Relaxed point defects in CdAsP (I212121)

Each is one defect in a periodic cell, named by the atoms that it adds and removes. Nearby atoms may have rearranged, and its site needn't be the most stable one. Unless it was free, the lattice is the bulk crystal's, which may come from another functional.

One Cd vacancy (As16Cd15P16, charge -2), loosely relaxed in r2SCAN:
47
Lattice="0 -7.6237 -8.1724 0 7.6237 -8.1724 9.1906 -7.6237 0" pbc="T T T"
P 2.242 -1.871 -14.892
Cd 3.94 -3.706 -14.289
P 6.903 -5.765 -13.631
As 8.098 -7.249 -12.309
As 1.15 -4.257 -12.269
As 5.731 -4.268 -12.269
As 3.43 0.438 -12.31
P 4.583 -5.728 -10.857
P 9.164 -5.738 -10.889
Cd 6.312 -7.672 -10.356
Cd 1.677 0.012 -10.261
Cd 7.519 -11.426 -10.228
Cd 2.92 -3.806 -10.217
Cd 7.509 -3.811 -10.222
Cd 6.321 0.07 -10.072
P 4.616 -9.527 -9.567
P 0.012 -1.908 -9.558
P 4.586 -1.9 -9.578
P 9.169 -1.913 -9.559
As 5.754 -11.011 -8.184
As 8.042 -8.052 -8.181
As 1.148 -3.382 -8.167
As 5.725 -3.36 -8.174
As 3.43 -0.432 -8.183
As 1.186 4.267 -8.169
As 3.431 -8.094 -8.14
As 8.102 -0.412 -8.127
P 6.913 -9.547 -6.793
P 2.301 -1.913 -6.781
P 6.894 -1.887 -6.798
Cd 8.575 -11.477 -6.112
Cd 5.224 -7.622 -6.14
Cd 3.934 -3.906 -6.145
Cd 8.585 -3.758 -6.143
Cd 0.615 0.005 -6.135
Cd 5.211 -0.002 -6.127
P 2.247 -5.761 -5.525
P 6.919 -5.718 -5.493
P 2.306 1.899 -5.489
As 8.036 -7.198 -4.091
As 1.171 -4.261 -4.096
As 5.764 -4.242 -4.101
As 3.431 0.433 -4.08
P 4.608 -5.734 -2.734
P 0.003 1.892 -2.706
Cd 2.936 -3.809 -2.056
Cd 1.667 -0.006 -2.003

One Cd vacancy (As16Cd15P16, charge +1, atomic moments summing to 0.5 μB), relaxed in r2SCAN:
47
Lattice="0 -7.6237 -8.1724 0 7.6237 -8.1724 9.1906 -7.6237 0" pbc="T T T"
P 2.298 -1.919 -14.926
Cd 3.978 -3.823 -14.326
P 6.921 -5.788 -13.659
As 1.15 -4.257 -12.268
As 5.764 -4.27 -12.297
As 3.462 0.411 -12.278
As 7.996 -7.202 -12.188
P 4.58 -5.715 -10.892
P 0.021 1.845 -10.873
Cd 7.532 -3.736 -10.281
Cd 1.7 -0.086 -10.277
Cd 7.504 -11.437 -10.226
Cd 2.922 -3.806 -10.241
Cd 6.214 -7.584 -10.142
Cd 6.294 0.049 -10.101
P 9.189 -9.56 -9.562
P 4.601 -1.933 -9.592
P 0.023 5.738 -9.576
P 4.567 -9.501 -9.546
As 5.725 -10.988 -8.188
As 8.039 -8.082 -8.173
As 1.152 -3.398 -8.182
As 5.746 -3.391 -8.202
As 3.425 -0.474 -8.181
As 8.087 -0.409 -8.174
As 3.408 -8.023 -8.12
As 1.154 4.292 -8.148
P 6.897 -9.562 -6.781
P 2.28 -1.936 -6.782
P 6.89 -1.89 -6.841
Cd 8.559 -11.524 -6.205
Cd 0.621 0.023 -6.153
Cd 5.204 -0.013 -6.159
Cd 5.237 -7.637 -6.126
Cd 4.02 -3.765 -6.113
Cd 8.555 -3.706 -6.067
P 2.361 -5.701 -5.464
P 6.915 -5.724 -5.494
P 2.304 1.896 -5.491
As 8.029 -7.193 -4.103
As 1.124 -4.286 -4.126
As 5.755 -4.249 -4.084
As 3.446 0.432 -4.095
P 4.596 -5.736 -2.703
P 9.179 -5.731 -2.716
Cd 2.929 -3.808 -2.068
Cd 1.684 0.041 -2.012

One As vacancy (As15Cd16P16, charge +1), relaxed in r2SCAN:
47
Lattice="0 -7.6237 -8.1724 0 7.6237 -8.1724 9.1906 -7.6237 0" pbc="T T T"
P 2.3 -1.919 -14.953
Cd 3.98 -3.819 -14.315
Cd 0.598 -0.029 -14.312
P 6.879 -5.743 -13.7
As 8.024 -7.203 -12.294
As 1.13 -4.267 -12.304
As 5.747 -4.286 -12.264
As 3.446 0.462 -12.287
P 9.155 -5.751 -10.869
P 4.607 -5.739 -10.826
Cd 3.071 -3.545 -10.67
Cd 1.673 0.01 -10.266
Cd 6.314 -7.681 -10.231
Cd 7.508 -3.816 -10.207
Cd 6.263 0.062 -10.193
Cd 7.673 -11.543 -9.969
P 4.61 -9.549 -9.562
P 9.183 -1.915 -9.565
P 4.585 -1.844 -9.542
P 0.45 -2.039 -9.072
As 5.781 -10.987 -8.155
As 3.465 -8.073 -8.171
As 8.134 -8.082 -8.211
As 5.707 -3.36 -8.198
As 8.025 -0.446 -8.175
As 1.148 4.244 -8.175
As 3.351 -0.471 -8.135
P 1.839 -2.051 -7.283
P 6.899 -9.466 -6.814
P 6.877 -1.926 -6.788
Cd 3.838 -3.926 -6.364
Cd 5.224 -7.567 -6.15
Cd 8.539 -3.855 -6.208
Cd 5.169 -0.071 -6.11
Cd 0.627 -0.002 -6.077
Cd 8.417 -11.17 -5.686
P 2.241 -5.733 -5.5
P 2.333 1.866 -5.47
P 6.881 -5.688 -5.444
As 8.04 -7.162 -4.06
As 1.169 -4.271 -4.05
As 5.747 -4.173 -4.085
As 3.467 0.412 -4.05
P 4.606 -5.686 -2.732
P 0.061 1.891 -2.68
Cd 2.948 -3.855 -1.97
Cd 1.7 -0.026 -2.029

One As vacancy (As15Cd16P16, charge -1), loosely relaxed in r2SCAN:
47
Lattice="0 -7.6237 -8.1724 0 7.6237 -8.1724 9.1906 -7.6237 0" pbc="T T T"
P 2.288 -1.913 -14.919
Cd 3.994 -3.831 -14.342
Cd 0.609 0.019 -14.277
P 6.895 -5.683 -13.706
As 7.989 -7.17 -12.285
As 1.119 -4.307 -12.3
As 5.748 -4.24 -12.263
As 3.445 0.422 -12.277
P 9.167 -5.756 -10.85
P 4.59 -5.683 -10.824
Cd 2.899 -3.567 -10.468
Cd 7.565 -11.174 -10.433
Cd 1.59 -0.162 -10.377
Cd 7.495 -3.835 -10.175
Cd 6.258 0.004 -10.172
Cd 6.326 -7.575 -10.12
P 4.612 -9.539 -9.571
P 0.005 5.71 -9.596
P 0.163 -2.087 -9.531
P 4.558 -1.897 -9.49
As 5.771 -11.027 -8.205
As 3.437 -8.09 -8.167
As 8.192 -8.138 -8.238
As 8.051 -0.464 -8.179
As 1.15 4.269 -8.174
As 5.714 -3.408 -8.146
As 3.297 -0.523 -8.108
P 6.932 -9.522 -6.861
P 2.128 -2.093 -6.812
P 6.87 -1.918 -6.781
Cd 5.235 -7.624 -6.172
Cd 8.546 -3.823 -6.167
Cd 5.16 0.043 -6.225
Cd 0.711 -0.163 -5.967
Cd 8.592 -11.193 -5.884
Cd 3.925 -3.571 -5.933
P 6.907 -5.756 -5.49
P 2.322 -5.722 -5.511
P 2.324 1.867 -5.481
As 8.046 -7.201 -4.067
As 1.179 -4.317 -4.051
As 5.743 -4.305 -4.087
As 3.502 0.438 -4.061
P 4.581 -5.758 -2.68
P 9.172 -5.717 -2.666
Cd 1.689 0.018 -2.068
Cd 2.94 -3.826 -2.011

One As vacancy (As15Cd16P16, charge -3), loosely relaxed in r2SCAN:
47
Lattice="0 -7.6237 -8.1724 0 7.6237 -8.1724 9.1906 -7.6237 0" pbc="T T T"
P 2.225 -1.897 -14.905
Cd 0.565 0.165 -14.31
Cd 3.901 -3.799 -14.22
P 6.846 -5.606 -13.664
As 7.95 -7.116 -12.277
As 1.065 -4.36 -12.284
As 3.481 0.43 -12.251
As 5.671 -4.219 -12.203
P 9.178 -5.664 -10.907
P 4.476 -5.624 -10.727
Cd 7.48 -3.782 -10.232
Cd 6.248 -0.029 -10.201
Cd 1.683 0.117 -10.196
Cd 6.248 -7.516 -10.094
Cd 2.41 -3.287 -10.135
P 0.061 -1.905 -9.914
Cd 7.661 -11.647 -9.838
P 4.586 -9.556 -9.493
P 4.538 -1.893 -9.514
P 9.188 -1.93 -9.533
As 8.179 -8.212 -8.264
As 5.7 -3.383 -8.163
As 8.015 -0.457 -8.161
As 5.705 -11.031 -8.086
As 3.427 -8.069 -8.111
As 3.392 -0.455 -8.078
As 1.152 4.23 -8.147
Cd 0.115 -3.97 -7.353
P 2.255 -2.082 -6.851
P 7.048 -9.662 -6.771
P 6.848 -1.919 -6.769
Cd 8.533 -3.841 -6.153
Cd 5.32 -7.8 -6.115
Cd 5.216 0.129 -6.13
Cd 0.681 -0.242 -6.029
Cd 4.035 -3.629 -5.904
P 6.874 -5.768 -5.463
P 2.355 -5.683 -5.465
P 2.274 1.819 -5.447
As 1.123 -4.202 -4.155
As 8.015 -7.289 -4.128
As 5.857 -4.28 -3.994
As 3.483 0.454 -3.975
P 9.158 -5.849 -2.709
P 4.618 -5.743 -2.675
Cd 2.891 -3.73 -2.191
Cd 1.701 -0.01 -1.989

One As vacancy (As15Cd16P16, charge -5), loosely relaxed in r2SCAN:
47
Lattice="0 -7.6237 -8.1724 0 7.6237 -8.1724 9.1906 -7.6237 0" pbc="T T T"
P 2.248 -1.909 -14.932
Cd 0.585 0.121 -14.353
Cd 3.954 -3.807 -14.266
P 6.94 -5.662 -13.7
As 8.009 -7.17 -12.286
As 5.747 -4.241 -12.256
As 1.183 -4.233 -12.194
As 3.459 0.435 -12.235
P 0.041 1.89 -10.892
P 4.55 -5.658 -10.81
Cd 7.529 -11.27 -10.301
Cd 7.549 -3.816 -10.256
Cd 1.625 -0.136 -10.269
Cd 6.214 -0.101 -10.242
Cd 6.259 -7.494 -10.125
P 4.517 -1.976 -9.607
P 0.049 5.712 -9.585
P 4.591 -9.544 -9.524
P 0.07 -2.022 -9.482
Cd 2.299 -3.984 -9.129
As 8.051 -8.101 -8.186
As 5.752 -3.389 -8.218
As 3.452 -0.458 -8.154
As 8.06 -0.449 -8.212
As 1.154 4.231 -8.176
As 5.737 -11.026 -8.142
As 3.428 -8.078 -8.143
Cd 0.027 -3.936 -7.184
P 2.255 -1.961 -6.804
P 6.902 -1.922 -6.828
P 6.953 -9.612 -6.741
Cd 5.239 0.12 -6.211
Cd 5.259 -7.741 -6.093
Cd 3.94 -3.706 -6.13
Cd 0.662 -0.105 -6.073
Cd 8.615 -3.749 -6.009
P 2.325 -5.709 -5.478
P 6.87 -5.725 -5.521
P 2.271 1.897 -5.445
As 1.108 -4.231 -4.157
As 8.019 -7.182 -4.12
As 5.737 -4.257 -4.105
As 3.486 0.456 -4.054
P 4.613 -5.722 -2.675
P 9.141 -5.707 -2.701
Cd 2.875 -3.744 -2.175
Cd 1.706 0.133 -1.993

One As vacancy (As15Cd16P16, charge -2, atomic moments summing to 0.5 μB), loosely relaxed in r2SCAN:
47
Lattice="0 -7.6237 -8.1724 0 7.6237 -8.1724 9.1906 -7.6237 0" pbc="T T T"
P 2.273 -1.913 -14.917
Cd 3.984 -3.825 -14.325
Cd 0.607 0.04 -14.283
P 6.91 -5.682 -13.694
As 7.991 -7.181 -12.28
As 1.124 -4.304 -12.285
As 5.75 -4.23 -12.268
As 3.444 0.426 -12.263
P 9.169 -5.758 -10.851
P 4.574 -5.677 -10.83
Cd 7.55 -11.201 -10.398
Cd 1.588 -0.148 -10.326
Cd 7.497 -3.828 -10.198
Cd 2.755 -3.602 -10.241
Cd 6.256 0.014 -10.165
Cd 6.308 -7.559 -10.119
P 4.595 -9.534 -9.564
P 0.015 5.704 -9.589
P 0.157 -2.119 -9.521
P 4.563 -1.901 -9.517
As 5.755 -11.008 -8.186
As 8.147 -8.163 -8.22
As 3.423 -8.085 -8.161
As 5.724 -3.395 -8.155
As 8.059 -0.466 -8.177
As 1.153 4.254 -8.17
As 3.353 -0.505 -8.119
P 6.925 -9.545 -6.801
P 2.154 -2.098 -6.815
P 6.879 -1.916 -6.779
Cd 8.825 -11.287 -6.299
Cd 5.236 -7.631 -6.163
Cd 5.184 0.072 -6.216
Cd 8.557 -3.808 -6.138
Cd 0.703 -0.153 -6.01
Cd 3.93 -3.589 -5.942
P 2.312 -5.713 -5.488
P 6.9 -5.748 -5.492
P 2.315 1.865 -5.477
As 8.041 -7.202 -4.074
As 1.144 -4.289 -4.062
As 5.748 -4.295 -4.082
As 3.492 0.433 -4.054
P 4.588 -5.75 -2.673
P 9.165 -5.722 -2.667
Cd 2.919 -3.798 -2.065
Cd 1.687 0.028 -2.055

One As vacancy (As15Cd16P16, charge -4, atomic moments summing to 0.5 μB), loosely relaxed in r2SCAN:
47
Lattice="0 -7.6237 -8.1724 0 7.6237 -8.1724 9.1906 -7.6237 0" pbc="T T T"
P 2.243 -1.904 -14.906
Cd 0.562 0.147 -14.336
Cd 3.929 -3.795 -14.235
P 6.907 -5.596 -13.681
As 7.974 -7.117 -12.279
As 1.136 -4.258 -12.181
As 5.715 -4.204 -12.22
As 3.485 0.411 -12.239
P 0.029 1.932 -10.901
P 4.502 -5.616 -10.771
Cd 1.659 -0.022 -10.252
Cd 7.525 -11.417 -10.197
Cd 7.531 -3.796 -10.243
Cd 6.236 -0.103 -10.241
Cd 6.239 -7.464 -10.106
P 0.028 -1.94 -9.706
P 4.505 -1.951 -9.573
P 0.034 5.7 -9.57
P 4.592 -9.543 -9.528
Cd 2.271 -3.662 -9.356
As 8.09 -8.151 -8.227
As 5.738 -3.367 -8.186
As 8.042 -0.47 -8.187
As 1.155 4.239 -8.155
As 5.735 -11.017 -8.133
As 3.43 -8.084 -8.129
As 3.438 -0.447 -8.118
Cd 0.129 -4.041 -7.344
P 7.017 -9.654 -6.752
P 2.271 -2.007 -6.827
P 6.878 -1.914 -6.777
Cd 5.242 0.157 -6.178
Cd 5.301 -7.797 -6.107
Cd 3.965 -3.736 -6.095
Cd 0.668 -0.146 -6.085
Cd 8.59 -3.767 -6.022
P 6.881 -5.77 -5.514
P 2.344 -5.728 -5.464
P 2.264 1.884 -5.403
As 1.138 -4.225 -4.161
As 8.023 -7.245 -4.129
As 5.764 -4.301 -4.089
As 3.494 0.458 -4.014
P 4.625 -5.754 -2.667
P 9.131 -5.776 -2.704
Cd 2.898 -3.743 -2.173
Cd 1.701 0.059 -2.009

One P vacancy (As16Cd16P15, charge +1), relaxed in r2SCAN:
47
Lattice="0 -7.6237 -8.1724 0 7.6237 -8.1724 9.1906 -7.6237 0" pbc="T T T"
P 2.29 -1.93 -15.005
Cd 3.962 -3.832 -14.393
Cd 0.601 -0.054 -14.303
P 6.99 -5.742 -13.617
As 5.715 -4.273 -12.347
As 1.163 -4.249 -12.252
As 3.473 0.453 -12.336
As 8.433 -6.713 -12.08
As 0.81 2.95 -12.124
P 4.615 -5.713 -10.893
Cd 1.909 -0.541 -10.478
Cd 7.279 -3.323 -10.446
Cd 7.508 -11.45 -10.223
Cd 2.938 -3.843 -10.194
Cd 6.26 0.022 -10.191
Cd 6.379 -7.444 -10.142
P 4.6 -9.52 -9.646
P 9.189 -9.543 -9.558
P 0.01 5.701 -9.561
P 4.606 -1.931 -9.503
As 5.745 -10.972 -8.23
As 3.444 -8.073 -8.226
As 8.1 -8.019 -8.173
As 1.168 -3.368 -8.154
As 8.025 -0.468 -8.158
As 1.108 4.203 -8.173
As 5.727 -3.447 -8.119
As 3.47 -0.402 -8.143
P 6.894 -9.504 -6.827
P 2.307 -1.883 -6.77
P 6.884 -1.948 -6.764
Cd 5.226 -7.599 -6.209
Cd 8.577 -11.377 -6.147
Cd 8.562 -3.816 -6.094
Cd 0.637 0.004 -6.09
Cd 5.272 -0.023 -6.06
Cd 3.91 -3.779 -6.037
P 2.222 -5.711 -5.464
P 6.881 -5.725 -5.468
P 2.31 1.903 -5.474
As 8.033 -7.186 -4.078
As 5.728 -4.26 -4.069
As 3.454 0.431 -4.083
P 4.57 -5.748 -2.697
P 9.186 -5.72 -2.687
Cd 2.833 -3.945 -1.992
Cd 1.674 0.034 -2.038

One P vacancy (As16Cd16P15, charge +3), relaxed in r2SCAN:
47
Lattice="0 -7.6237 -8.1724 0 7.6237 -8.1724 9.1906 -7.6237 0" pbc="T T T"
P 2.3 -1.916 -15.018
Cd 3.969 -3.838 -14.407
Cd 0.593 -0.071 -14.325
P 7.01 -5.767 -13.579
As 5.73 -4.25 -12.35
As 1.189 -4.228 -12.275
As 3.445 0.448 -12.33
As 8.439 -6.755 -12.075
As 0.724 2.947 -12.084
P 4.633 -5.706 -10.896
Cd 1.921 -0.587 -10.46
Cd 7.284 -3.292 -10.449
Cd 7.505 -11.465 -10.234
Cd 2.95 -3.849 -10.198
Cd 6.258 0.025 -10.195
Cd 6.342 -7.459 -10.096
P 4.605 -9.516 -9.656
P 0.003 -1.957 -9.559
P 0.012 5.742 -9.583
P 4.617 -1.941 -9.492
As 5.737 -10.968 -8.237
As 3.456 -8.052 -8.232
As 8.116 -8.04 -8.185
As 1.168 -3.403 -8.166
As 8.026 -0.431 -8.171
As 1.084 4.253 -8.185
As 5.743 -3.444 -8.116
As 3.473 -0.421 -8.126
P 6.881 -9.503 -6.844
P 2.283 -1.91 -6.779
P 6.9 -1.936 -6.769
Cd 8.565 -11.377 -6.17
Cd 5.222 -7.595 -6.203
Cd 8.553 -3.798 -6.061
Cd 0.648 0.009 -6.106
Cd 5.28 -0.044 -6.074
Cd 3.921 -3.746 -6.016
P 6.889 -5.739 -5.474
P 2.322 1.904 -5.496
P 2.169 -5.683 -5.39
As 8.041 -7.201 -4.095
As 5.72 -4.288 -4.074
As 3.481 0.46 -4.101
P 4.548 -5.762 -2.696
P 0.003 1.912 -2.738
Cd 1.684 0.072 -2.019
Cd 2.859 -3.958 -1.934

One P vacancy (As16Cd16P15, charge -1), relaxed in r2SCAN:
47
Lattice="0 -7.6237 -8.1724 0 7.6237 -8.1724 9.1906 -7.6237 0" pbc="T T T"
P 2.241 -1.872 -14.9
Cd 3.965 -3.73 -14.192
Cd 0.499 0.007 -14.13
P 6.918 -5.766 -13.597
As 3.375 0.568 -12.287
As 5.775 -4.251 -12.237
As 1.105 -4.238 -12.224
As 8.098 -6.98 -11.993
Cd 8.335 -4.326 -10.959
P 4.585 -5.706 -10.84
Cd 1.79 -0.455 -10.476
Cd 6.232 -7.683 -10.288
Cd 7.457 -11.433 -10.219
Cd 2.898 -3.852 -10.171
Cd 6.268 -0.076 -10.239
P 4.625 -1.978 -9.577
P 4.549 -9.51 -9.505
P 9.127 -9.521 -9.536
P 9.144 -1.992 -9.537
As 8.025 -7.986 -8.169
As 5.797 -3.469 -8.22
As 8.018 -0.49 -8.152
As 3.473 -0.431 -8.247
As 5.723 -10.96 -8.126
As 3.389 -8.024 -8.133
As 1.139 -3.331 -8.148
As 1.137 4.235 -8.113
P 6.89 -9.479 -6.766
P 6.822 -1.96 -6.778
P 2.348 -1.857 -6.803
Cd 3.986 -3.901 -6.297
Cd 8.538 -11.41 -6.114
Cd 5.179 -7.573 -6.141
Cd 8.526 -3.799 -6.102
Cd 0.645 -0.003 -6.13
Cd 5.206 -0.009 -6.117
P 2.27 1.938 -5.457
P 6.866 -5.722 -5.433
P 2.166 -5.559 -5.425
As 1.345 -3.74 -4.203
As 8.038 -7.193 -4.071
As 5.694 -4.244 -4.063
As 3.427 0.472 -4.071
P 9.162 -5.728 -2.656
P 4.569 -5.72 -2.649
Cd 1.615 -0.078 -2.051
Cd 2.889 -3.81 -2.003

One P vacancy (As16Cd16P15, charge -3), relaxed in r2SCAN:
47
Lattice="0 -7.6237 -8.1724 0 7.6237 -8.1724 9.1906 -7.6237 0" pbc="T T T"
P 2.258 -1.801 -14.87
Cd 0.519 0.083 -14.19
Cd 3.95 -3.681 -14.129
P 6.787 -5.692 -13.667
As 1.085 -4.24 -12.255
As 7.878 -7.149 -12.241
As 5.737 -4.195 -12.217
As 3.346 0.513 -12.215
P 4.531 -5.678 -10.886
Cd 9.185 -5.352 -10.793
Cd 6.174 -7.632 -10.261
Cd 7.473 -11.359 -10.226
Cd 2.858 -3.799 -10.192
Cd 6.289 -0.056 -10.244
Cd 1.61 0.358 -9.822
P 9.163 -9.471 -9.573
P 4.637 -1.975 -9.603
P 9.15 -1.963 -9.572
P 4.51 -9.528 -9.53
As 5.838 -3.465 -8.268
As 7.961 -8.039 -8.173
As 1.092 -3.339 -8.173
As 3.526 -0.492 -8.198
As 8.042 -0.458 -8.182
As 5.656 -10.999 -8.146
As 3.415 -8.003 -8.139
As 1.151 4.328 -8.104
P 6.825 -9.529 -6.786
P 2.326 -1.906 -6.805
P 6.835 -1.935 -6.82
Cd 4.02 -3.928 -6.363
Cd 8.526 -3.801 -6.162
Cd 0.626 0.018 -6.203
Cd 5.203 0.013 -6.137
Cd 8.504 -11.373 -6.036
Cd 5.139 -7.61 -6.036
P 6.882 -5.718 -5.471
P 2.242 1.935 -5.494
P 2.229 -5.565 -5.437
As 1.3 -3.747 -4.24
As 8.048 -7.187 -4.094
As 5.726 -4.226 -4.103
As 3.383 0.47 -4.097
P 4.618 -5.717 -2.701
P 9.155 -5.72 -2.673
Cd 1.619 -0.083 -2.052
Cd 2.84 -3.931 -1.965

One P vacancy (As16Cd16P15, charge +2, atomic moments summing to 0.5 μB), loosely relaxed in r2SCAN:
47
Lattice="0 -7.6237 -8.1724 0 7.6237 -8.1724 9.1906 -7.6237 0" pbc="T T T"
P 2.297 -1.922 -15.015
Cd 3.967 -3.835 -14.401
Cd 0.596 -0.07 -14.315
P 6.999 -5.754 -13.61
As 5.729 -4.264 -12.35
As 1.176 -4.242 -12.264
As 3.456 0.452 -12.332
As 8.432 -6.731 -12.086
As 0.766 2.948 -12.102
P 4.624 -5.708 -10.897
Cd 1.918 -0.569 -10.465
Cd 7.28 -3.304 -10.445
Cd 7.506 -11.461 -10.227
Cd 2.943 -3.851 -10.19
Cd 6.261 0.024 -10.193
Cd 6.352 -7.455 -10.112
P 9.189 -9.564 -9.561
P 4.602 -9.519 -9.645
P 0.013 5.725 -9.571
P 4.612 -1.937 -9.499
As 5.743 -10.974 -8.233
As 3.45 -8.057 -8.229
As 8.111 -8.026 -8.183
As 1.168 -3.385 -8.159
As 8.023 -0.448 -8.165
As 1.095 4.228 -8.18
As 5.735 -3.446 -8.118
As 3.472 -0.414 -8.135
P 6.89 -9.501 -6.841
P 2.295 -1.896 -6.773
P 6.891 -1.941 -6.766
Cd 8.575 -11.371 -6.157
Cd 5.225 -7.597 -6.206
Cd 8.556 -3.804 -6.075
Cd 0.642 0.009 -6.098
Cd 5.273 -0.034 -6.068
Cd 3.917 -3.761 -6.026
P 6.882 -5.73 -5.477
P 2.318 1.906 -5.489
P 2.192 -5.697 -5.426
As 8.037 -7.186 -4.088
As 5.722 -4.278 -4.071
As 3.467 0.446 -4.094
P 4.56 -5.758 -2.694
P 0 1.909 -2.709
Cd 1.681 0.054 -2.03
Cd 2.852 -3.961 -1.946

One P vacancy (As16Cd16P15, charge -2, atomic moments summing to 0.5 μB), relaxed in r2SCAN:
47
Lattice="0 -7.6237 -8.1724 0 7.6237 -8.1724 9.1906 -7.6237 0" pbc="T T T"
P 2.257 -1.843 -14.896
Cd 0.537 0.074 -14.23
Cd 3.979 -3.698 -14.125
P 6.825 -5.718 -13.629
As 7.863 -7.284 -12.26
As 1.083 -4.221 -12.247
As 5.768 -4.202 -12.199
As 3.362 0.554 -12.247
P 4.544 -5.668 -10.874
Cd 9.158 -5.445 -10.857
Cd 7.454 -11.392 -10.215
Cd 6.196 -7.545 -10.176
Cd 2.859 -3.801 -10.184
Cd 1.665 -0.005 -10.177
Cd 6.264 -0.048 -10.233
P 9.134 -9.492 -9.554
P 4.605 -1.954 -9.593
P 9.139 -1.951 -9.589
P 4.553 -9.492 -9.517
As 5.812 -3.438 -8.264
As 8.001 -8.01 -8.154
As 1.091 -3.333 -8.154
As 8.036 -0.457 -8.182
As 3.468 -0.45 -8.212
As 5.694 -10.959 -8.13
As 3.403 -8.006 -8.13
As 1.121 4.305 -8.138
P 6.857 -9.496 -6.754
P 2.31 -1.878 -6.799
P 6.821 -1.926 -6.814
Cd 4.012 -3.882 -6.34
Cd 5.159 -7.575 -6.098
Cd 8.517 -3.774 -6.139
Cd 0.631 0.013 -6.13
Cd 5.18 0.021 -6.141
Cd 8.511 -11.382 -6.024
P 2.249 1.948 -5.475
P 6.864 -5.702 -5.445
P 2.209 -5.548 -5.435
As 1.305 -3.774 -4.183
As 8.029 -7.176 -4.076
As 5.703 -4.203 -4.087
As 3.39 0.481 -4.082
P 4.593 -5.69 -2.68
P 9.152 -5.703 -2.669
Cd 2.894 -3.828 -1.962
Cd 1.61 -0.071 -2.049

One interstitial Cd atom (As16Cd17P16, charge +2), relaxed in r2SCAN:
49
Lattice="0 -7.6237 -8.1724 0 7.6237 -8.1724 9.1906 -7.6237 0" pbc="T T T"
P 2.198 -1.946 -14.869
Cd 3.902 -3.84 -14.251
Cd 0.49 -0.132 -14.131
P 6.806 -5.752 -13.585
As 7.944 -7.211 -12.183
As 1.081 -4.277 -12.186
As 5.649 -4.281 -12.197
As 3.374 0.394 -12.242
P 4.493 -5.753 -10.79
P 9.131 -5.751 -10.825
Cd 2.898 -3.657 -10.328
Cd 7.427 -3.868 -10.177
Cd 1.617 -0.009 -10.165
Cd 6.193 -0.008 -10.161
Cd 7.421 -11.462 -10.147
Cd 6.197 -7.609 -10.118
P 9.132 -9.574 -9.544
P 4.476 -9.521 -9.546
P 9.106 -1.993 -9.498
P 4.553 -1.921 -9.485
Cd 1.722 -5.979 -8.435
As 5.622 -11 -8.142
As 7.991 -8.102 -8.131
As 5.693 -3.412 -8.121
As 1.047 -3.345 -8.051
As 3.378 -0.455 -8.115
As 8.006 -0.456 -8.144
As 1.103 4.198 -8.108
As 3.419 -8.101 -8.023
P 6.811 -9.563 -6.756
P 2.274 -1.925 -6.69
P 6.857 -1.941 -6.74
Cd 8.508 -3.848 -6.084
Cd 0.552 -0.004 -6.098
Cd 5.188 -0.022 -6.132
Cd 8.436 -11.429 -6.021
Cd 5.227 -7.668 -5.994
Cd 3.967 -3.811 -6.042
P 2.227 -5.744 -5.465
P 6.885 -5.764 -5.382
P 2.213 1.888 -5.426
As 1.066 -4.275 -4.063
As 3.419 0.43 -4.085
As 8.017 -7.242 -3.977
As 5.701 -4.291 -4.022
P 4.509 -5.761 -2.666
P 9.153 -5.738 -2.575
Cd 1.596 -0.479 -2.451
Cd 2.845 -3.879 -1.987

One interstitial Cd atom (As16Cd17P16, charge -2), relaxed in r2SCAN:
49
Lattice="0 -7.6237 -8.1724 0 7.6237 -8.1724 9.1906 -7.6237 0" pbc="T T T"
P 2.247 -1.824 -14.901
Cd 0.571 0.051 -14.278
Cd 3.888 -3.692 -14.181
P 6.989 -5.607 -13.615
As 3.415 0.459 -12.319
As 8.163 -7.028 -12.21
As 5.757 -4.195 -12.222
As 0.921 -4.152 -12.106
P 4.556 -5.723 -10.91
P 0.171 2.05 -10.827
Cd 6.2 -7.752 -10.416
Cd 7.583 -3.77 -10.252
Cd 6.243 -0.105 -10.292
Cd 2.833 -3.917 -10.191
Cd 1.685 0.007 -10.235
Cd 7.434 -11.455 -10.068
P 4.58 -2.056 -9.71
P 9.155 -9.488 -9.594
P 0.025 5.768 -9.554
P 4.583 -9.526 -9.418
As 8.048 -7.932 -8.257
As 5.742 -3.468 -8.268
As 3.487 -0.531 -8.346
As 1.12 -3.298 -8.159
As 7.995 -0.411 -8.192
As 3.419 -8.007 -8.119
As 1.147 4.305 -8.132
As 5.812 -10.89 -8.005
Cd 4.776 1.457 -7.054
P 6.878 -1.97 -6.9
P 2.322 -1.83 -6.814
P 7.014 -9.354 -6.733
Cd 0.626 0.151 -6.252
Cd 3.998 -3.758 -6.153
Cd 8.629 -11.328 -6.057
Cd 5.218 -7.579 -6.131
Cd 8.529 -3.766 -6.11
P 6.893 -5.719 -5.459
P 2.306 -5.643 -5.516
P 2.079 2.1 -5.401
Cd 5.54 -1.214 -4.772
As 3.344 0.534 -4.19
As 8.041 -7.192 -4.079
As 1.299 -4.113 -4.069
As 5.728 -4.288 -4.033
P 4.559 -5.79 -2.668
P 9.069 -5.726 -2.586
Cd 1.708 0.012 -2.12
Cd 2.992 -3.86 -1.877
